Relaxed structures from a DFT study of (3-aminopropyl)triethoxysilane adsorbed on amorphous Si2N2O with 1.7 NH2, 3.4 OH and 3.4 NH per nm²

They can include metastable forms and reference structures, such as a clean host or a free molecule. Learned potentials proposed many of the starting structures, and made any amorphous part.

A slab (C9H47N39O21Si36), relaxed in r2SCAN+rVV10 with the first 43 atoms held:
152
Lattice="10.922 0 0 0.0679 10.7905 0 0 0 36" pbc="T T F"
H 0.708 9.594 5
H 10.115 7.177 5.79
N 0.896 10.101 5.853
H 7.609 5.787 5.981
H 4.85 7.588 6.139
H 3.106 3.447 6.18
H 0.412 4.178 6.151
H 6.426 8.573 6.28
H 3.903 5.499 6.486
H 7.761 3.693 6.649
O 9.733 1.228 6.785
H 4.053 0.94 6.923
N 7.094 8.241 6.956
Si 10.594 10.637 6.956
N 2.712 3.195 7.079
Si 4.576 6.609 7.206
Si 7.427 6.565 7.23
Si 10.137 7.73 7.165
N 9.49 9.339 7.226
N 7.232 0.273 7.261
Si 1.631 9.395 7.302
H 3.095 9.39 7.338
N 7.762 3.068 7.436
Si 1.142 3.917 7.402
H 6.286 0.528 7.525
Si 8.35 1.5 7.583
N 0.922 7.84 7.628
Si 3.59 1.934 7.909
Si 7.85 9.495 7.861
N 6.018 6.035 8.082
N 8.939 6.819 8.06
N 0.775 10.541 8.269
N 3.588 7.161 8.469
O 0.424 2.97 8.571
N 1.164 5.246 8.554
Si 1.85 6.815 8.665
O 4.874 2.335 8.835
O 2.588 1.441 9.069
Si 8.107 3.356 9.133
N 8.503 1.684 9.304
N 9.365 4.446 9.44
Si 9.002 6.091 9.548
Si 0.161 4.258 9.594
Si 1.454 0.444 9.608
N 7.651 9.661 9.621
Si 6.16 5.467 9.727
N 6.687 3.83 9.954
Si 3.835 7.186 10.187
Si 7.768 0.54 10.264
Si 5.566 2.568 10.291
O 10.334 6.612 10.287
N 2.104 7.263 10.345
O 2.445 10.04 10.273
N 7.522 6.309 10.384
O 4.798 5.9 10.499
N 0.419 1.042 10.876
N 6.273 1.12 10.988
O 4.398 8.385 11.138
Si 1.8 8.785 11.066
N 0.129 9.11 11.082
O 4.594 3.38 11.288
N 0.42 4.019 11.319
Si 7.96 9.217 11.34
N 8.797 10.733 11.547
Si 10.421 7.638 11.553
Si 10.467 10.62 11.694
Si 0.82 2.411 11.863
Si 7.996 6.41 12.024
N 8.821 7.911 11.98
N 2.446 2.226 12.293
Si 5.929 0.199 12.481
N 6.648 9.35 12.463
Si 3.655 3.385 12.575
Si 10.751 5.066 12.7
N 0.372 6.729 12.687
N 2.31 8.681 12.713
Si 3.983 8.988 12.655
N 8.984 5.153 12.752
N 4.314 10.695 12.762
O 3.15 4.829 13.089
O 10.893 2.16 13.253
N 6.861 6.44 13.28
O 10.742 10.491 13.312
Si 3.23 1.138 13.404
O 6.58 1.047 13.739
Si 6.434 8.084 13.717
Si 1.368 7.675 13.763
N 4.348 2.45 13.859
N 4.766 8.207 13.94
O 6.785 3.764 14.027
Si 7.741 5.082 13.996
N 0.594 4.576 14.163
Si 0.315 0.908 14.269
Si 5.969 2.403 14.407
H 4.224 7.48 14.403
H 10.834 9.165 14.405
N 2.018 0.72 14.516
H 0.33 3.672 14.528
Si 2.236 5.02 14.46
N 2.335 6.687 14.785
O 0.44 8.471 14.838
O 7.306 8.419 15.074
H 2.211 0.14 15.332
H 3.349 3.387 15.403
H 7.772 7.642 15.418
N 8.371 5.417 15.55
H 9.369 5.596 15.579
O 10.53 0.998 15.676
O 2.834 4.155 15.702
H 2.197 6.94 15.757
H 4.485 10.196 15.919
H 9.562 0.568 15.962
N 6.118 2.255 16.114
H 8.044 10.051 16.103
H 7.682 0.87 16.227
H 8.115 4.832 16.331
N 8.33 0.132 16.5
H 5.561 1.533 16.552
H 6.015 3.106 16.651
H 10.595 9.414 16.805
H 1.443 2.155 16.999
C 4.585 9.951 16.98
H 10.073 3.046 17.12
H 4.407 8.879 17.076
H 0.33 4.366 17.246
H 5.618 10.144 17.28
O 2.279 10.404 17.451
H 3.695 1.021 17.728
C 10.852 3.482 17.748
C 3.612 10.727 17.839
C 10.602 9.417 17.894
C 8.42 0.083 17.968
C 1.036 2.474 17.961
H 10.962 8.421 18.18
H 8.568 8.749 18.174
H 8.977 0.967 18.291
H 7.424 0.136 18.426
H 1.848 2.922 18.546
C 9.188 9.612 18.451
Si 1.002 10.567 18.488
O 0.532 1.348 18.68
H 10.42 3.787 18.704
H 3.762 10.48 18.897
H 9.207 9.633 19.546
O 1.432 10.035 19.98
H 2.165 1.02 20.705
C 1.74 0.078 21.07
H 10.712 0.91 21.41
H 2.591 10.34 21.623
C 0.552 0.36 21.964
H 0.187 10.217 22.324
H 0.854 0.959 22.827

A slab (C9H47N39O21Si36), relaxed in r2SCAN+rVV10 with the first 43 atoms held:
152
Lattice="10.922 0 0 0.0679 10.7905 0 0 0 36" pbc="T T F"
H 0.708 9.594 5
H 10.115 7.177 5.79
N 0.896 10.101 5.853
H 7.609 5.787 5.981
H 4.85 7.588 6.139
H 3.106 3.447 6.18
H 0.412 4.178 6.151
H 6.426 8.573 6.28
H 3.903 5.499 6.486
H 7.761 3.693 6.649
O 9.733 1.228 6.785
H 4.053 0.94 6.923
N 7.094 8.241 6.956
Si 10.594 10.637 6.956
N 2.712 3.195 7.079
Si 4.576 6.609 7.206
Si 7.427 6.565 7.23
Si 10.137 7.73 7.165
N 9.49 9.339 7.226
N 7.232 0.273 7.261
Si 1.631 9.395 7.302
H 3.095 9.39 7.338
N 7.762 3.068 7.436
Si 1.142 3.917 7.402
H 6.286 0.528 7.525
Si 8.35 1.5 7.583
N 0.922 7.84 7.628
Si 3.59 1.934 7.909
Si 7.85 9.495 7.861
N 6.018 6.035 8.082
N 8.939 6.819 8.06
N 0.775 10.541 8.269
N 3.588 7.161 8.469
O 0.424 2.97 8.571
N 1.164 5.246 8.554
Si 1.85 6.815 8.665
O 4.874 2.335 8.835
O 2.588 1.441 9.069
Si 8.107 3.356 9.133
N 8.503 1.684 9.304
N 9.365 4.446 9.44
Si 9.002 6.091 9.548
Si 0.161 4.258 9.594
Si 1.454 0.443 9.61
N 7.654 9.659 9.616
Si 6.161 5.465 9.727
N 6.687 3.829 9.953
Si 3.835 7.176 10.187
Si 7.769 0.539 10.259
Si 5.569 2.566 10.29
O 10.333 6.614 10.29
N 2.103 7.26 10.346
O 2.448 10.038 10.272
N 7.521 6.313 10.384
O 4.794 5.887 10.496
N 0.419 1.037 10.884
N 6.272 1.113 10.974
O 4.404 8.367 11.141
Si 1.805 8.783 11.067
N 0.135 9.111 11.092
O 4.597 3.365 11.296
N 0.418 4.017 11.321
Si 7.959 9.216 11.33
N 8.796 10.731 11.543
Si 10.423 7.641 11.555
Si 10.464 10.618 11.703
Si 0.818 2.409 11.868
Si 7.998 6.418 12.024
N 8.823 7.917 11.982
N 2.444 2.22 12.292
N 6.64 9.343 12.439
Si 5.93 0.193 12.465
Si 3.655 3.372 12.58
Si 10.742 5.07 12.698
N 8.986 5.157 12.74
N 0.37 6.734 12.694
N 2.323 8.673 12.712
Si 3.996 8.982 12.652
N 4.315 10.688 12.738
O 3.143 4.814 13.088
O 10.904 2.152 13.269
N 6.863 6.449 13.282
O 10.713 10.485 13.33
Si 3.231 1.12 13.385
O 6.57 1.042 13.719
O 6.761 3.734 13.749
Si 6.444 8.091 13.71
Si 1.385 7.665 13.759
N 4.331 2.429 13.874
Si 7.716 5.038 13.952
N 4.777 8.227 13.963
N 0.573 4.579 14.163
Si 0.315 0.897 14.279
Si 5.978 2.434 14.34
H 4.247 7.472 14.394
H 10.879 9.173 14.439
N 2.02 0.668 14.485
H 0.299 3.683 14.539
Si 2.219 4.996 14.453
N 2.35 6.664 14.77
O 0.501 8.486 14.862
O 7.298 8.476 15.059
H 2.293 10.752 15.182
H 8.038 7.911 15.312
H 3.336 3.361 15.375
N 8.3 5.114 15.539
O 10.568 0.987 15.709
O 2.786 4.102 15.686
H 9.274 5.363 15.651
H 2.224 6.917 15.743
H 9.588 0.665 15.953
N 6.19 2.48 16.036
H 8.088 10.082 16.11
H 7.536 0.851 16.187
H 7.752 5.487 16.308
H 4.871 5.81 16.299
H 6.821 3.171 16.418
N 8.266 0.204 16.487
H 0.131 6.35 16.562
H 5.436 2.264 16.668
H 4.562 7.404 17.007
C 4.595 6.333 17.216
H 10.771 8.721 17.195
H 6.236 9.294 17.15
O 8.955 7.806 17.384
H 3.599 5.983 17.494
C 0.132 6.634 17.616
C 10.318 7.94 17.807
C 8.339 0.192 17.95
O 6.909 6.37 17.909
H 1.171 6.738 17.943
H 10.598 5.828 18.196
C 6.537 9.237 18.201
H 9.222 10.314 18.241
H 8.636 1.194 18.274
C 5.583 6.023 18.315
Si 7.65 7.765 18.369
H 6.301 0.577 18.503
H 5.586 4.952 18.539
C 7.116 10.582 18.663
H 5.623 9.026 18.768
H 10.348 8.253 18.856
H 5.321 6.548 19.243
H 7.313 10.552 19.739
H 8.71 5.704 19.83
O 8.085 7.686 19.945
C 8.688 6.537 20.542
H 9.725 6.787 20.793
H 6.897 5.866 21.528
C 7.92 6.145 21.784
H 8.397 5.295 22.275
H 7.883 6.978 22.487

A slab (C9H47N39O21Si36), relaxed in r2SCAN+rVV10 with the first 43 atoms held:
152
Lattice="10.922 0 0 0.0679 10.7905 0 0 0 36" pbc="T T F"
H 0.708 9.594 5
H 10.115 7.177 5.79
N 0.896 10.101 5.853
H 7.609 5.787 5.981
H 4.85 7.588 6.139
H 3.106 3.447 6.18
H 0.412 4.178 6.151
H 6.426 8.573 6.28
H 3.903 5.499 6.486
H 7.761 3.693 6.649
O 9.733 1.228 6.785
H 4.053 0.94 6.923
N 7.094 8.241 6.956
Si 10.594 10.637 6.956
N 2.712 3.195 7.079
Si 4.576 6.609 7.206
Si 7.427 6.565 7.23
Si 10.137 7.73 7.165
N 9.49 9.339 7.226
N 7.232 0.273 7.261
Si 1.631 9.395 7.302
H 3.095 9.39 7.338
N 7.762 3.068 7.436
Si 1.142 3.917 7.402
H 6.286 0.528 7.525
Si 8.35 1.5 7.583
N 0.922 7.84 7.628
Si 3.59 1.934 7.909
Si 7.85 9.495 7.861
N 6.018 6.035 8.082
N 8.939 6.819 8.06
N 0.775 10.541 8.269
N 3.588 7.161 8.469
O 0.424 2.97 8.571
N 1.164 5.246 8.554
Si 1.85 6.815 8.665
O 4.874 2.335 8.835
O 2.588 1.441 9.069
Si 8.107 3.356 9.133
N 8.503 1.684 9.304
N 9.365 4.446 9.44
Si 9.002 6.091 9.548
Si 0.161 4.258 9.594
Si 1.454 0.442 9.61
N 7.649 9.661 9.62
Si 6.159 5.465 9.724
N 6.688 3.83 9.953
Si 3.835 7.181 10.189
Si 7.768 0.54 10.261
Si 5.567 2.569 10.289
O 10.333 6.607 10.296
N 2.104 7.259 10.347
O 2.445 10.037 10.277
N 7.518 6.312 10.375
O 4.796 5.894 10.496
N 0.419 1.039 10.881
N 6.274 1.121 10.98
O 4.4 8.372 11.147
Si 1.799 8.78 11.07
N 0.129 9.107 11.076
O 4.594 3.384 11.282
N 0.41 4.017 11.324
Si 7.955 9.22 11.339
N 8.797 10.735 11.545
Si 10.414 7.642 11.556
Si 10.465 10.614 11.694
Si 0.816 2.409 11.869
Si 7.982 6.416 12.015
N 8.813 7.912 11.976
N 2.446 2.232 12.284
Si 5.934 0.205 12.475
N 6.648 9.355 12.465
Si 3.655 3.389 12.568
Si 10.735 5.075 12.697
N 8.972 5.16 12.739
N 0.357 6.742 12.704
N 2.313 8.674 12.719
Si 3.988 8.988 12.658
N 4.319 10.695 12.74
O 3.139 4.827 13.086
O 10.913 2.138 13.275
N 6.838 6.443 13.261
O 10.734 10.463 13.313
Si 3.242 1.138 13.375
O 6.579 1.066 13.722
Si 6.437 8.09 13.722
N 4.347 2.451 13.846
Si 1.374 7.671 13.775
O 6.797 3.769 14.034
Si 7.736 5.098 13.989
N 4.768 8.232 13.966
N 0.567 4.576 14.16
Si 0.335 0.866 14.264
Si 5.963 2.415 14.413
H 4.235 7.49 14.414
N 2.041 0.669 14.476
H 0.316 3.659 14.498
Si 2.215 5 14.452
H 10.821 9.124 14.523
N 2.339 6.665 14.788
O 0.5 8.467 14.905
O 7.324 8.394 15.074
H 2.32 10.746 15.164
H 3.345 3.37 15.396
H 7.82 7.609 15.368
N 8.386 5.491 15.513
H 9.393 5.589 15.565
O 10.593 0.928 15.697
O 2.771 4.1 15.686
H 2.159 6.894 15.759
H 9.633 0.578 15.965
H 7.63 0.865 16.089
N 6.076 2.263 16.106
H 5.588 5.654 16.167
H 8.033 10.069 16.197
H 8.022 5.06 16.353
N 8.274 0.196 16.509
H 5.444 1.634 16.581
H 6.283 3.062 16.694
H 9.012 2.654 16.89
H 0.425 5.115 17.143
C 5.224 5.773 17.191
H 4.749 6.755 17.256
H 4.469 5.008 17.367
H 0.083 6.836 17.408
C 9.326 2.661 17.939
H 10.364 3.011 17.888
C 0.473 5.927 17.872
C 8.206 0.341 17.975
H 7.097 6.471 18.01
O 7.002 4.401 18.067
H 1.525 6.084 18.125
H 10.276 0.756 18.245
C 6.356 5.686 18.185
H 7.232 0.747 18.277
H 8.364 10.142 18.43
C 9.327 1.228 18.507
Si 8.413 4 18.831
O 9.225 5.425 18.8
C 10.606 5.581 19.118
H 5.976 5.802 19.207
H 9.262 1.254 19.598
H 0.079 4.669 19.582
H 10.684 6.383 19.858
O 8.155 3.489 20.361
H 5.485 3.857 20.453
H 7.45 5.302 21.097
C 7.419 4.231 21.332
C 5.991 3.735 21.412
H 5.974 2.676 21.672
H 5.436 4.288 22.172
H 7.926 4.095 22.292

A slab (H24N38O18Si35), relaxed in r2SCAN+rVV10 with the first 43 atoms held:
115
Lattice="10.922 0 0 0.0679 10.7905 0 0 0 29" pbc="T T F"
H 0.708 9.594 5
H 10.115 7.177 5.79
N 0.896 10.101 5.853
H 7.609 5.787 5.981
H 4.85 7.588 6.139
H 3.106 3.447 6.18
H 0.412 4.178 6.151
H 6.426 8.573 6.28
H 3.903 5.499 6.486
H 7.761 3.693 6.649
O 9.733 1.228 6.785
H 4.053 0.94 6.923
N 7.094 8.241 6.956
Si 10.594 10.637 6.956
N 2.712 3.195 7.079
Si 4.576 6.609 7.206
Si 7.427 6.565 7.23
Si 10.137 7.73 7.165
N 9.49 9.339 7.226
N 7.232 0.273 7.261
Si 1.631 9.395 7.302
H 3.095 9.39 7.338
N 7.762 3.068 7.436
Si 1.142 3.917 7.402
H 6.286 0.528 7.525
Si 8.35 1.5 7.583
N 0.922 7.84 7.628
Si 3.59 1.934 7.909
Si 7.85 9.495 7.861
N 6.018 6.035 8.082
N 8.939 6.819 8.06
N 0.775 10.541 8.269
N 3.588 7.161 8.469
O 0.424 2.97 8.571
N 1.164 5.246 8.554
Si 1.85 6.815 8.665
O 4.874 2.335 8.835
O 2.588 1.441 9.069
Si 8.107 3.356 9.133
N 8.503 1.684 9.304
N 9.365 4.446 9.44
Si 9.002 6.091 9.548
Si 0.161 4.258 9.594
Si 1.459 0.439 9.608
N 7.655 9.654 9.61
Si 6.163 5.466 9.73
N 6.686 3.829 9.954
Si 3.833 7.173 10.188
Si 7.762 0.535 10.251
Si 5.565 2.565 10.291
O 10.335 6.611 10.289
N 2.102 7.256 10.347
O 2.451 10.035 10.27
N 7.525 6.311 10.393
O 4.795 5.887 10.498
N 0.431 1.04 10.885
N 6.261 1.101 10.956
O 4.388 8.367 11.146
Si 1.809 8.781 11.069
N 0.138 9.108 11.08
O 4.601 3.355 11.312
N 0.424 4.018 11.32
Si 7.956 9.209 11.322
N 8.796 10.727 11.532
Si 10.428 7.638 11.552
Si 10.462 10.615 11.676
Si 0.834 2.417 11.865
Si 8.005 6.417 12.036
N 8.83 7.919 11.985
N 2.45 2.225 12.328
N 6.63 9.334 12.416
Si 5.922 0.184 12.45
Si 3.68 3.366 12.615
Si 10.754 5.067 12.709
N 0.373 6.732 12.693
N 2.31 8.678 12.721
Si 3.987 8.975 12.664
N 8.992 5.157 12.759
N 4.308 10.682 12.755
O 3.183 4.813 13.124
O 10.898 2.154 13.258
N 6.881 6.459 13.3
O 10.71 10.481 13.311
Si 3.241 1.122 13.418
O 6.599 1.038 13.674
Si 6.439 8.103 13.718
O 6.751 3.744 13.829
Si 1.375 7.665 13.771
N 4.355 2.41 13.897
Si 7.721 5.042 13.975
N 4.772 8.213 13.963
Si 0.328 0.891 14.229
N 0.609 4.571 14.155
Si 6.007 2.395 14.371
H 4.245 7.464 14.406
H 10.866 9.172 14.42
N 2.007 0.67 14.517
Si 2.246 5.006 14.48
H 0.306 3.709 14.579
N 2.342 6.678 14.786
O 0.465 8.481 14.86
H 8.194 8.335 15.082
O 7.254 8.537 15.07
H 2.271 10.746 15.209
H 3.415 3.446 15.529
H 9.54 0.883 15.642
N 8.342 5.088 15.552
O 10.497 0.971 15.659
O 2.794 4.157 15.746
H 9.217 5.567 15.711
H 2.221 6.925 15.762
N 6.21 2.402 16.06
H 7.724 5.184 16.344
H 7.066 2.789 16.431
H 5.904 1.619 16.615

The free adsorbate (C9H23NO3Si), relaxed in r2SCAN+rVV10:
37
C9H23NO3Si
N 0.905 3.419 -1.396
C 0.475 3.2 -0.019
C -0.956 2.692 0.181
C -1.286 1.403 -0.587
Si -0.109 -0.004 -0.336
O 1.202 0.271 -1.269
C 2.531 -0.151 -0.975
C 2.736 -1.62 -1.277
O 0.272 -0.066 1.257
C 0.729 -1.212 1.969
C 0.071 -1.259 3.329
O -0.729 -1.447 -0.808
C -1.919 -1.984 -0.235
C -3.024 -2.036 -1.267
H 0.243 4.008 -1.886
H 0.943 2.531 -1.885
H 1.177 2.492 0.433
H 0.592 4.139 0.53
H -1.112 2.525 1.252
H -1.658 3.481 -0.118
H -1.317 1.601 -1.665
H -2.295 1.07 -0.322
H 3.194 0.465 -1.587
H 2.759 0.066 0.076
H 2.5 -1.83 -2.32
H 2.089 -2.242 -0.655
H 3.773 -1.904 -1.088
H 1.818 -1.147 2.074
H 0.506 -2.123 1.402
H -1.011 -1.35 3.228
H 0.287 -0.347 3.887
H 0.439 -2.112 3.901
H -1.688 -2.99 0.129
H -2.234 -1.39 0.634
H -3.272 -1.033 -1.618
H -3.923 -2.488 -0.844
H -2.708 -2.629 -2.126
